Relaxed structures: Fm-3m Au(111) on P63mc ZnS(0001)A [4H polytype]

7 cells of Au(111) on 4 of ZnS(0001)A, with [3-1-2] along [11-20]; the film is strained by −1.3% and −1.3% in the plane and +1.8% along its normal. The learned potential PET-MAD placed the film on the substrate, for up to three pairs of terminations. DFT then relaxed up to 6 Å on each side of the interface, with the rest of the substrate held and the rest of the film rigid, and the same atoms of each slab alone.

The interface (Au35S32Zn32), relaxed in r2SCAN+rVV10:
99
Lattice="7.5918 0 0 -3.7959 6.5747 0 0 0 50.4" pbc="T T F"
S 3.794 2.159 7.541
S -1.864 5.505 7.544
S 1.863 5.505 7.544
Zn 3.795 0.009 8.421
Zn 2.279 3.515 8.477
Zn 5.309 3.516 8.475
Zn 3.794 6.139 8.476
S -0.002 0.02 10.74
S -1.886 3.282 10.739
S 1.881 3.282 10.739
S 3.795 0.003 10.767
Zn 1.915 1.089 11.525
Zn 5.675 1.089 11.524
Zn -0.002 4.406 11.524
Zn 3.793 4.387 11.536
S 1.898 1.096 13.857
S 5.694 1.096 13.857
S 0 4.383 13.857
S 3.796 4.383 13.857
Zn 0 0 14.636
Zn 3.796 0 14.636
Zn -1.898 3.287 14.636
Zn 1.898 3.287 14.636
S 0 0 16.959
S 3.796 0 16.959
S -1.898 3.287 16.959
S 1.898 3.287 16.959
Zn 0 2.192 17.738
Zn 3.796 2.192 17.738
Zn -1.898 5.479 17.738
Zn 1.898 5.479 17.738
S 0 2.192 20.069
S 3.796 2.192 20.069
S -1.898 5.479 20.069
S 1.898 5.479 20.069
Zn 0 0 20.849
Zn 3.796 0 20.849
Zn -1.898 3.287 20.849
Zn 1.898 3.287 20.849
S 0 0 23.172
S 3.796 0 23.172
S -1.898 3.287 23.172
S 1.898 3.287 23.172
Zn 1.898 1.096 23.951
Zn 5.694 1.096 23.951
Zn 0 4.383 23.951
Zn 3.796 4.383 23.951
S 3.795 4.393 26.238
S 1.918 1.097 26.297
S 5.678 1.091 26.295
S -0.004 4.41 26.296
Zn 1.913 3.309 27.023
Zn 5.673 3.301 27.02
Zn 3.8 6.566 27.023
Zn 3.797 0.007 27.185
S 5.629 3.335 29.335
S 1.947 3.353 29.337
S 3.804 6.536 29.336
S 3.8 0.019 29.551
Zn -0.004 2.215 29.715
Zn 3.789 2.259 30.363
Zn -1.93 5.484 30.367
Zn 1.938 5.488 30.386
S -0.007 2.267 31.997
Au 3.824 4.477 32.208
Au 3.16 1.632 32.87
Au -1.002 5.344 32.875
Au 1.641 6.467 32.882
Au 0.639 0.369 33.222
Au 5.624 2.69 33.233
Au 1.354 3.801 33.166
Au 3.8 0.11 35.412
Au 6.498 1.071 35.479
Au 1.618 1.969 35.457
Au -0.499 3.872 35.464
Au 2.212 4.874 35.525
Au 4.257 2.928 35.551
Au -2.663 5.672 35.552
Au 2.178 0.412 37.903
Au 4.889 1.351 37.903
Au 0.009 2.291 37.903
Au 2.72 3.23 37.903
Au -2.16 4.169 37.903
Au 0.551 5.108 37.903
Au 3.263 6.048 37.903
Au 0.557 0.723 40.323
Au 3.268 1.662 40.323
Au 5.98 2.602 40.323
Au 1.1 3.541 40.323
Au 3.811 4.48 40.323
Au -1.07 5.419 40.323
Au 1.642 6.359 40.323
Au 3.812 0.099 42.804
Au 6.523 1.038 42.804
Au 1.642 1.977 42.804
Au 4.354 2.916 42.804
Au -0.527 3.856 42.804
Au 2.185 4.795 42.804
Au -2.696 5.734 42.804

The strained slab of Fm-3m Au(111) alone (Au35), relaxed in r2SCAN+rVV10:
35
Lattice="7.5918 0 0 -3.7959 6.5747 0 0 0 23.04" pbc="T T F"
Au 7.173 0.703 6.674
Au 2.293 1.642 6.674
Au 5.004 2.582 6.674
Au 0.124 3.521 6.674
Au 2.835 4.46 6.674
Au -2.045 5.399 6.673
Au 0.666 6.339 6.674
Au 2.826 0.078 9.125
Au 5.538 1.017 9.125
Au 0.657 1.957 9.125
Au 3.369 2.896 9.125
Au -1.512 3.835 9.125
Au 1.199 4.775 9.125
Au 3.911 5.714 9.125
Au 1.197 0.388 11.522
Au 3.908 1.327 11.522
Au -0.972 2.267 11.522
Au 1.739 3.206 11.522
Au 4.451 4.145 11.522
Au -0.43 5.084 11.522
Au 2.282 6.024 11.522
Au 7.168 0.699 13.942
Au 2.287 1.638 13.942
Au 4.999 2.578 13.942
Au 0.118 3.517 13.942
Au 2.83 4.456 13.942
Au -2.051 5.395 13.942
Au 0.66 6.335 13.942
Au 2.83 0.075 16.423
Au 5.542 1.014 16.423
Au 0.661 1.953 16.423
Au 3.373 2.892 16.423
Au -1.508 3.832 16.423
Au 1.203 4.771 16.423
Au 3.915 5.71 16.423

The interface (Au35S32Zn32), relaxed in r2SCAN+rVV10:
99
Lattice="7.5918 0 0 -3.7959 6.5747 0 0 0 50.4" pbc="T T F"
S -1.9 3.336 7.539
S -3.764 6.56 7.538
S -0.039 6.561 7.54
Zn -1.901 5.486 8.426
Zn -0.384 1.977 8.468
Zn 4.178 1.977 8.469
Zn 1.894 5.923 8.47
S 0.001 2.197 10.739
S 3.793 2.196 10.74
S 1.897 5.48 10.741
S -1.899 5.483 10.781
Zn -1.899 3.304 11.532
Zn 1.897 3.291 11.517
Zn -3.784 6.572 11.533
Zn -0.013 6.571 11.532
S 0 0 13.856
S 3.796 0 13.856
S -1.898 3.287 13.856
S 1.898 3.287 13.856
Zn 1.898 1.096 14.635
Zn 5.694 1.096 14.635
Zn 0 4.383 14.635
Zn 3.796 4.383 14.635
S 1.898 1.096 16.966
S 5.694 1.096 16.966
S 0 4.383 16.966
S 3.796 4.383 16.966
Zn 0 0 17.745
Zn 3.796 0 17.745
Zn -1.898 3.287 17.745
Zn 1.898 3.287 17.745
S 0 0 20.069
S 3.796 0 20.069
S -1.898 3.287 20.069
S 1.898 3.287 20.069
Zn 0 2.192 20.848
Zn 3.796 2.192 20.848
Zn -1.898 5.479 20.848
Zn 1.898 5.479 20.848
S 0 2.192 23.178
S 3.796 2.192 23.178
S -1.898 5.479 23.178
S 1.898 5.479 23.178
Zn 0 0 23.958
Zn 3.796 0 23.958
Zn -1.898 3.287 23.958
Zn 1.898 3.287 23.958
S 3.823 0.01 26.279
S 7.559 0.012 26.279
S 1.888 3.282 26.29
S 5.682 3.252 26.277
Zn 1.897 1.052 27.02
Zn -0.044 4.395 27.025
Zn 3.816 4.397 27.025
Zn 5.69 1.095 27.192
S 1.89 1.014 29.34
S -0.097 4.398 29.345
S 3.823 4.401 29.346
S 5.675 1.088 29.555
Zn 1.867 3.277 29.712
Zn 5.663 3.31 30.413
Zn -0.059 6.536 30.375
Zn 3.811 6.54 30.356
S 1.796 3.235 31.996
Au -2.054 5.412 32.226
Au -0.38 0.796 32.874
Au 4.914 2.536 32.897
Au 0.763 6.268 32.881
Au -0.229 3.608 33.141
Au 2.4 1.299 33.202
Au 3.106 4.708 33.277
Au 5.566 1.014 35.418
Au 2.891 0.018 35.544
Au 0.659 1.995 35.459
Au 3.381 2.871 35.489
Au -1.561 3.838 35.527
Au 1.239 4.778 35.47
Au 3.986 5.797 35.566
Au 1.229 0.388 37.908
Au 3.94 1.328 37.908
Au -0.94 2.267 37.908
Au 1.771 3.206 37.908
Au 4.482 4.145 37.908
Au -0.398 5.085 37.908
Au 2.313 6.024 37.908
Au -0.392 0.7 40.328
Au 2.319 1.639 40.328
Au 5.031 2.578 40.328
Au 0.15 3.517 40.328
Au 2.861 4.457 40.328
Au -2.019 5.396 40.328
Au 0.692 6.335 40.328
Au 2.862 0.075 42.809
Au 5.574 1.014 42.809
Au 0.693 1.953 42.809
Au 3.405 2.893 42.809
Au -1.476 3.832 42.809
Au 1.235 4.771 42.809
Au 3.947 5.71 42.809
